Relaxed structures: Fm-3m CaO(100) on P42/ncm AuBr(001)

8 cells of CaO(100) on 5 of AuBr(001), with [010] along [120]; the film is strained by −2.4% and −2.4% in the plane and +1.5% along its normal. The learned potential PET-MAD placed the film on the substrate, for up to three pairs of terminations. DFT then relaxed up to 6 Å on each side of the interface, with the rest of the substrate held and the rest of the film rigid, and the same atoms of each slab alone.

The interface (30 Au, 30 Br, 64 Ca and 64 O atoms), relaxed in r2SCAN+rVV10:
188
Lattice="4.1836 8.3673 0 -8.3673 4.1836 0 0 0 50.4" pbc="T T F"
Br 0.002 2.089 6.933
Br -4.181 6.273 6.933
Br 0.002 6.273 6.933
Br -4.181 10.457 6.933
Br 0.002 10.457 6.933
Au -5.226 3.131 8.928
Au -1.042 3.131 8.928
Au -7.319 5.225 8.925
Au -3.136 5.225 8.925
Au 1.048 5.225 8.925
Au -5.226 7.314 8.928
Au -1.042 7.314 8.928
Au 3.141 7.314 8.928
Au -3.136 9.409 8.925
Au 1.048 9.409 8.925
Br -6.273 4.176 10.912
Br -2.089 4.176 10.912
Br -6.273 8.36 10.912
Br -2.089 8.36 10.912
Br 2.095 8.36 10.912
Br -4.184 2.092 13.214
Br 0 2.092 13.214
Br -4.184 6.276 13.214
Br 0 6.276 13.214
Br -4.184 10.459 13.214
Au -1.046 1.046 15.2
Au -3.138 3.138 15.2
Au 1.046 3.138 15.2
Au -5.23 5.23 15.2
Au -1.046 5.23 15.2
Au -3.138 7.321 15.2
Au 1.046 7.321 15.2
Au -5.23 9.413 15.2
Au -1.046 9.413 15.2
Au -3.138 11.505 15.2
Br -6.276 4.184 17.186
Br -2.092 4.184 17.186
Br 2.092 4.184 17.186
Br -2.092 8.367 17.186
Br 2.092 8.367 17.186
Br -4.152 6.281 19.45
Br -0.012 6.294 19.465
Br -4.192 10.415 19.527
Br -0.001 10.459 19.521
Br 0.016 2.108 19.559
Au -3.123 5.23 21.444
Au -5.207 7.3 21.443
Au -5.261 3.167 21.482
Au -1.075 3.175 21.517
Au -7.282 5.195 21.512
Au 1.024 5.246 21.451
Au 3.136 7.302 21.5
Au -1.047 7.353 21.456
Au -3.114 9.371 21.511
Au 1.076 9.417 21.493
Br 2.033 4.118 23.41
Br -2.209 4.174 23.513
Br -1.949 8.437 23.521
Br 2.188 8.434 23.501
Br -6.305 4.126 23.561
Ca 0.029 0.419 26.497
O -2.058 1.461 26.549
Ca -4.14 2.504 26.488
O -6.237 3.553 26.541
Ca -0.992 3.552 26.511
O -3.102 4.597 26.543
Ca 2.131 4.606 26.533
Ca -5.194 5.658 26.491
Ca -2.057 6.684 26.492
Ca 1.077 7.724 26.506
O -1.013 8.782 26.544
Ca -3.114 9.826 26.494
O 1.085 2.504 26.56
O 0.036 5.644 26.561
O 3.176 6.697 26.557
O -4.148 7.736 26.558
O 0.037 0.415 28.899
Ca -2.057 1.46 28.905
O -4.148 2.506 28.893
Ca 1.084 2.504 28.91
Ca -6.238 3.554 28.902
O -1.01 3.551 28.902
Ca -3.102 4.598 28.903
O 2.129 4.6 28.91
O -5.191 5.643 28.898
Ca 0.034 5.646 28.912
O -2.056 6.689 28.899
Ca 3.176 6.694 28.91
Ca -4.144 7.735 28.908
O 1.081 7.737 28.903
Ca -1.012 8.783 28.903
O -3.101 9.83 28.896
Ca 0.037 0.415 31.323
O -2.055 1.461 31.323
Ca -4.147 2.507 31.323
O 1.082 2.507 31.323
O -6.239 3.553 31.323
Ca -1.009 3.553 31.323
O -3.101 4.598 31.323
Ca 2.128 4.599 31.323
Ca -5.193 5.644 31.323
O 0.036 5.644 31.323
Ca -2.055 6.69 31.323
O 3.174 6.69 31.323
O -4.147 7.736 31.323
Ca 1.082 7.736 31.323
O -1.009 8.782 31.323
Ca -3.101 9.828 31.323
O 0.037 0.415 33.754
Ca -2.055 1.461 33.754
O -4.147 2.507 33.754
Ca 1.082 2.507 33.754
Ca -6.239 3.553 33.754
O -1.009 3.553 33.754
Ca -3.101 4.598 33.754
O 2.128 4.599 33.754
O -5.193 5.644 33.754
Ca 0.036 5.644 33.754
O -2.055 6.69 33.754
Ca 3.174 6.69 33.754
Ca -4.147 7.736 33.754
O 1.082 7.736 33.754
Ca -1.009 8.782 33.754
O -3.101 9.828 33.754
Ca 0.037 0.415 36.186
O -2.055 1.461 36.186
Ca -4.147 2.507 36.186
O 1.082 2.507 36.186
O -6.239 3.553 36.186
Ca -1.009 3.553 36.186
O -3.101 4.598 36.186
Ca 2.128 4.599 36.186
Ca -5.193 5.644 36.186
O 0.036 5.644 36.186
Ca -2.055 6.69 36.186
O 3.174 6.69 36.186
O -4.147 7.736 36.186
Ca 1.082 7.736 36.186
O -1.009 8.782 36.186
Ca -3.101 9.828 36.186
O 0.037 0.415 38.617
Ca -2.055 1.461 38.617
O -4.147 2.507 38.617
Ca 1.082 2.507 38.617
Ca -6.239 3.553 38.617
O -1.009 3.553 38.617
Ca -3.101 4.598 38.617
O 2.128 4.599 38.617
O -5.193 5.644 38.617
Ca 0.036 5.644 38.617
O -2.055 6.69 38.617
Ca 3.174 6.69 38.617
Ca -4.147 7.736 38.617
O 1.082 7.736 38.617
Ca -1.009 8.782 38.617
O -3.101 9.828 38.617
Ca 0.037 0.414 41.035
O -2.055 1.461 41.02
Ca -4.146 2.505 41.035
O 1.083 2.507 41.02
O -6.239 3.553 41.02
Ca -1.008 3.551 41.035
O -3.101 4.599 41.02
Ca 2.129 4.597 41.035
Ca -5.192 5.643 41.035
O 0.037 5.645 41.02
Ca -2.055 6.689 41.035
O 3.175 6.691 41.02
O -4.147 7.737 41.02
Ca 1.083 7.735 41.035
O -1.009 8.782 41.02
Ca -3.1 9.827 41.035
O 0.037 0.413 43.398
Ca -2.053 1.458 43.437
O -4.146 2.504 43.398
Ca 1.084 2.504 43.437
Ca -6.237 3.55 43.437
O -1.009 3.55 43.398
Ca -3.099 4.596 43.437
O 2.129 4.596 43.398
O -5.192 5.642 43.398
Ca 0.039 5.642 43.437
O -2.055 6.688 43.398
Ca 3.176 6.688 43.437
Ca -4.145 7.734 43.437
O 1.083 7.734 43.398
Ca -1.007 8.78 43.437
O -3.101 9.826 43.398

The strained slab of Fm-3m CaO(100) alone (64 Ca and 64 O atoms), relaxed in r2SCAN+rVV10:
128
Lattice="4.1836 8.3673 0 -8.3673 4.1836 0 0 0 30.24" pbc="T T F"
Ca 0.039 0.413 6.663
O -2.053 1.459 6.689
Ca -4.145 2.505 6.663
O 1.085 2.505 6.689
O -6.237 3.551 6.689
Ca -1.007 3.551 6.664
O -3.099 4.597 6.689
Ca 2.131 4.597 6.663
Ca -5.191 5.643 6.664
O 0.039 5.643 6.689
Ca -2.053 6.689 6.663
O 3.176 6.689 6.689
O -4.145 7.735 6.689
Ca 1.085 7.735 6.664
O -1.007 8.78 6.689
Ca -3.099 9.826 6.664
O 0.038 0.414 9.048
O -4.145 2.505 9.048
O -1.007 3.551 9.048
O 2.13 4.597 9.048
O -5.191 5.643 9.048
O -2.053 6.689 9.048
O 1.084 7.735 9.048
O -3.099 9.827 9.048
Ca -2.053 1.459 9.059
Ca 1.085 2.505 9.059
Ca -6.237 3.551 9.059
Ca -3.099 4.597 9.059
Ca 0.038 5.643 9.059
Ca 3.176 6.689 9.059
Ca -4.145 7.735 9.059
Ca -1.008 8.781 9.059
Ca 0.038 0.414 11.474
O -2.054 1.46 11.474
Ca -4.145 2.506 11.474
O 1.084 2.506 11.474
O -6.237 3.552 11.474
Ca -1.008 3.552 11.474
O -3.099 4.598 11.474
Ca 2.13 4.598 11.474
Ca -5.191 5.644 11.474
O 0.038 5.644 11.474
Ca -2.054 6.69 11.474
O 3.176 6.69 11.474
O -4.145 7.736 11.474
Ca 1.084 7.735 11.474
O -1.008 8.781 11.474
Ca -3.099 9.827 11.474
O 0.038 0.414 13.905
Ca -2.054 1.46 13.905
O -4.145 2.506 13.905
Ca 1.084 2.506 13.905
Ca -6.237 3.552 13.905
O -1.008 3.552 13.905
Ca -3.099 4.598 13.905
O 2.13 4.598 13.905
O -5.191 5.644 13.905
Ca 0.038 5.644 13.905
O -2.054 6.69 13.905
Ca 3.176 6.69 13.905
Ca -4.145 7.736 13.905
O 1.084 7.735 13.905
Ca -1.008 8.781 13.905
O -3.099 9.827 13.905
Ca 0.038 0.414 16.337
O -2.054 1.46 16.337
Ca -4.145 2.506 16.337
O 1.084 2.506 16.337
O -6.237 3.552 16.337
Ca -1.008 3.552 16.337
O -3.099 4.598 16.337
Ca 2.13 4.598 16.337
Ca -5.191 5.644 16.337
O 0.038 5.644 16.337
Ca -2.054 6.69 16.337
O 3.176 6.69 16.337
O -4.145 7.736 16.337
Ca 1.084 7.735 16.337
O -1.008 8.781 16.337
Ca -3.099 9.827 16.337
O 0.038 0.414 18.768
Ca -2.054 1.46 18.768
O -4.145 2.506 18.768
Ca 1.084 2.506 18.768
Ca -6.237 3.552 18.768
O -1.008 3.552 18.768
Ca -3.099 4.598 18.768
O 2.13 4.598 18.768
O -5.191 5.644 18.768
Ca 0.038 5.644 18.768
O -2.054 6.69 18.768
Ca 3.176 6.69 18.768
Ca -4.145 7.736 18.768
O 1.084 7.735 18.768
Ca -1.008 8.781 18.768
O -3.099 9.827 18.768
Ca 0.039 0.413 21.186
O -2.053 1.46 21.171
Ca -4.144 2.505 21.186
O 1.085 2.506 21.171
O -6.237 3.552 21.171
Ca -1.007 3.551 21.186
O -3.099 4.598 21.171
Ca 2.131 4.597 21.186
Ca -5.19 5.642 21.186
O 0.039 5.644 21.171
Ca -2.053 6.688 21.186
O 3.176 6.69 21.171
O -4.145 7.736 21.171
Ca 1.085 7.734 21.186
O -1.007 8.782 21.171
Ca -3.099 9.826 21.186
O 0.039 0.412 23.549
O -4.145 2.504 23.549
O -1.007 3.55 23.549
O 2.131 4.596 23.549
O -5.191 5.641 23.549
O -2.053 6.687 23.549
O 1.085 7.733 23.549
O -3.099 9.825 23.549
Ca -2.051 1.457 23.588
Ca 1.086 2.503 23.588
Ca -6.235 3.549 23.588
Ca -3.097 4.595 23.588
Ca 0.04 5.641 23.588
Ca 3.178 6.687 23.588
Ca -4.143 7.733 23.588
Ca -1.006 8.779 23.588
